Relaxed surfaces of TiRh2Sn2 (P-3m1)

Miller indices refer to the conventional cell with roughly a = 4.4 Å, c = 5.4 Å. A slab's termination, or an adsorbate's site, needn't be the most stable one. Unless it was free, the lattice is the bulk crystal's, which may come from another functional.

A (0001) slab (6 Rh, 6 Sn and 3 Ti atoms), relaxed in r2SCAN:
15
Lattice="4.383 0 0 -2.1915 3.7958 0 0 0 29.4291" pbc="T T F"
Sn 0 2.531 7.402
Rh 2.191 1.265 8.414
Ti 0 0 9.122
Rh 0 2.531 10.087
Sn 2.191 1.265 11.09
Sn 0 2.531 12.832
Rh 2.191 1.265 13.874
Ti 0 0 14.715
Rh 0 2.531 15.555
Sn 2.191 1.265 16.597
Sn 0 2.531 18.34
Rh 2.191 1.265 19.342
Ti 0 0 20.308
Rh 0 2.531 21.016
Sn 2.191 1.265 22.027
